Relaxed surfaces of GeSi4C5 (I-4m2)

Miller indices refer to the conventional cell with roughly a = 3.1 Å, c = 22.0 Å. A slab's termination, or an adsorbate's site, needn't be the most stable one. Unless it was free, the lattice is the bulk crystal's, which may come from another functional.

A (001) slab (10 C, 2 Ge and 8 Si atoms), relaxed in r2SCAN with the first 8 atoms held:
20
Lattice="3.1108 0 0 0 6.2216 0 0 0 23.7061" pbc="T T F"
Si 0 0 10.179
Si 0 3.111 10.179
C 0 1.555 11.261
C 0 4.666 11.261
Si 1.555 1.555 12.343
Si 1.555 4.666 12.343
C 1.555 0 13.425
C 1.555 3.111 13.425
C 0 2.423 7.142
C 0 3.799 7.142
Si 1.555 1.711 7.953
Si 1.555 4.511 7.953
C 1.555 0 8.905
C 1.555 3.111 9.223
Si 0 3.105 14.517
Si 0 6.211 14.512
C 0 1.554 15.561
C 0 4.664 15.562
Ge 1.555 1.377 16.786
Ge 1.555 4.522 16.799

A (101) slab (40 C, 8 Ge and 32 Si atoms), relaxed in r2SCAN with the first 28 atoms held:
80
Lattice="6.2216 0 0 -1.5554 11.1002 0 0 0 26.2204" pbc="T T F"
Si 0 8.218 11.255
Si 3.111 8.218 11.255
C 1.555 9.273 11.404
C 4.666 9.273 11.404
Si 1.555 1.574 11.885
Si 4.666 1.574 11.885
C 0 2.644 12.037
C 3.111 2.644 12.037
Si 1.555 5.859 12.492
Si 4.666 5.859 12.492
C 0 6.93 12.643
C 3.111 6.93 12.643
Ge 1.555 10.228 13.11
Ge 4.666 10.228 13.11
C 1.555 0.301 13.276
C 4.666 0.301 13.276
Si 0 3.498 13.729
Si 3.111 3.498 13.729
C 1.555 4.569 13.88
C 4.666 4.569 13.88
Si 0 7.782 14.335
Si 3.111 7.782 14.335
C 1.555 8.838 14.484
C 4.666 8.838 14.484
Si 1.555 1.138 14.966
Si 4.666 1.138 14.966
C 0 2.208 15.117
C 3.111 2.208 15.117
Ge 4.666 10.733 6.297
C 0.678 1.24 7.279
C 5.542 1.239 7.278
C 1.558 5.415 7.769
C 4.664 5.411 7.764
Si 0.001 4.562 7.922
Si 3.111 4.553 7.861
C 4.667 9.579 8.199
C 1.554 9.627 8.271
Si 0.026 8.749 8.426
Si 3.084 8.753 8.423
Si 1.473 2.023 8.77
Si 4.75 2.023 8.769
C 3.111 2.99 8.851
C 0 3.15 9.076
Si 1.56 6.286 9.398
Si 4.662 6.284 9.391
C -0.002 7.321 9.576
C 3.113 7.327 9.571
Ge 1.555 10.683 9.948
Ge 4.667 10.661 9.971
C 1.55 0.732 10.167
C 4.672 0.731 10.166
Si 3.111 3.924 10.645
Si 0 3.974 10.717
C 1.568 5.013 10.826
C 4.653 5.013 10.825
Si 1.528 5.443 15.533
Si 4.693 5.443 15.533
C 3.111 6.44 15.617
C 0 6.534 15.753
Ge 1.567 9.735 16.275
Ge 4.655 9.736 16.275
C 0 10.897 16.387
C 3.111 10.917 16.374
Si 3.11 3.08 16.839
Si 0 3.083 16.85
C 1.565 4.145 16.963
C 4.657 4.144 16.963
Si 3.111 7.311 17.216
Si 0 7.421 17.591
C 1.641 8.339 17.645
C 4.58 8.339 17.644
Si 1.555 0.965 17.802
Si 4.666 0.971 17.8
C 0.001 1.761 18.141
C 3.11 1.763 18.139
Si 1.539 5.28 18.421
Si 4.682 5.28 18.421
C 3.11 6.136 18.739
C -0.001 6.024 18.837
Ge 3.11 8.307 19.428

A (1 1 10) slab (35 C, 7 Ge and 28 Si atoms), relaxed in r2SCAN:
70
Lattice="4.3993 0 0 0 15.5486 0 0 0 23.3501" pbc="T T F"
C 1.193 15.486 6.876
C 1.082 3.186 7.012
C 1.182 12.383 7.022
Ge 2.027 1.582 7.148
C 1.153 6.233 7.091
C 1.166 9.302 7.079
Si 2.023 13.939 7.191
Si 1.992 4.689 7.298
Si 2.011 7.764 7.318
Si 2.021 10.841 7.28
Ge 0.033 0.007 8.462
Si 0.015 3.141 8.526
Si 0.016 6.216 8.546
Si 0.029 9.296 8.536
Si 0.038 12.381 8.474
C 3.373 13.923 8.451
C 3.339 1.616 8.572
C 3.334 4.676 8.576
C 3.35 7.758 8.589
C 3.36 10.841 8.553
C 1.116 0.052 10.134
Si 2.213 1.584 10.132
C 1.109 3.122 10.117
Si 2.206 4.664 10.147
C 1.106 6.204 10.14
C 1.115 9.29 10.131
Si 2.219 10.83 10.118
C 1.123 12.366 10.054
Ge 2.224 13.986 10.103
Si 2.211 7.745 10.156
C 3.335 10.81 11.638
Si 0.032 0.027 11.675
C 3.326 1.567 11.665
Si 0.025 3.11 11.665
C 3.323 4.652 11.675
Si 0.025 6.193 11.685
C 3.326 7.736 11.685
Si 0.032 9.276 11.675
Ge 0.039 12.426 11.675
C 3.335 14.042 11.712
C 1.115 0.013 13.22
Si 2.211 1.558 13.194
C 1.106 3.099 13.211
Si 2.206 4.639 13.203
C 1.109 6.181 13.233
Si 2.213 7.719 13.218
C 1.116 9.251 13.216
Ge 2.224 10.865 13.247
Si 2.219 14.022 13.232
C 1.123 12.486 13.296
Si 0.029 0.007 14.814
C 3.35 1.545 14.761
Si 0.016 3.087 14.804
C 3.334 4.627 14.774
Si 0.015 6.162 14.824
C 3.339 7.687 14.778
C 3.36 14.011 14.797
Ge 0.033 9.296 14.888
C 3.373 10.929 14.899
Si 0.038 12.471 14.876
Si 2.011 1.539 16.033
Si 1.992 4.614 16.052
Si 2.021 14.011 16.07
Ge 2.027 7.721 16.202
Si 2.023 10.913 16.159
C 1.166 0.002 16.271
C 1.153 3.07 16.259
C 1.082 6.117 16.338
C 1.182 12.469 16.328
C 1.193 9.366 16.474

A (100) slab (35 C, 7 Ge and 28 Si atoms), relaxed in r2SCAN:
70
Lattice="3.1108 0 0 0 21.9813 0 0 0 23.2324" pbc="T T F"
C 1.555 1.184 6.948
C 1.555 9.723 6.888
C 1.555 5.439 6.991
C 1.555 14.281 6.991
C 1.555 18.549 6.978
Ge 0 0.204 7.131
Si 0 4.609 7.222
Si 0 8.906 7.166
Si 0 13.45 7.208
Si 0 17.725 7.216
Ge 1.555 10.957 8.408
Si 1.555 19.699 8.426
C 0 20.746 8.434
Si 1.555 2.241 8.462
C 0 3.291 8.515
Si 1.555 6.558 8.468
C 0 7.613 8.499
C 0 12.116 8.476
Si 1.555 15.377 8.486
C 0 16.427 8.526
C 1.555 9.796 10.036
C 1.555 1.17 10.051
Si 0 4.406 10.086
C 1.555 5.488 10.07
Si 0 8.729 10.065
Si 0 13.209 10.076
C 1.555 14.292 10.067
Si 0 17.563 10.082
C 1.555 18.651 10.056
Ge 0 21.97 10.053
Si 1.555 2.217 11.616
C 0 3.298 11.616
Si 1.555 6.562 11.616
C 0 7.647 11.616
Ge 1.555 10.95 11.616
C 0 12.131 11.616
Si 1.555 15.369 11.616
C 0 16.459 11.616
Si 1.555 19.712 11.616
C 0 20.776 11.616
Si 0 4.406 13.146
C 1.555 1.17 13.181
C 1.555 5.488 13.163
Si 0 8.729 13.168
C 1.555 9.796 13.196
Si 0 13.209 13.157
C 1.555 14.292 13.165
Si 0 17.563 13.151
C 1.555 18.651 13.176
Ge 0 21.97 13.179
C 0 3.291 14.718
C 0 7.613 14.733
Si 1.555 15.377 14.747
C 0 16.427 14.706
Si 1.555 2.241 14.771
Si 1.555 6.558 14.765
Ge 1.555 10.957 14.825
C 0 12.116 14.756
Si 1.555 19.699 14.806
C 0 20.746 14.799
Si 0 4.609 16.01
Si 0 13.45 16.024
Si 0 17.725 16.017
Ge 0 0.204 16.102
Si 0 8.906 16.066
C 1.555 5.439 16.241
C 1.555 14.281 16.241
C 1.555 1.184 16.285
C 1.555 9.723 16.345
C 1.555 18.549 16.254
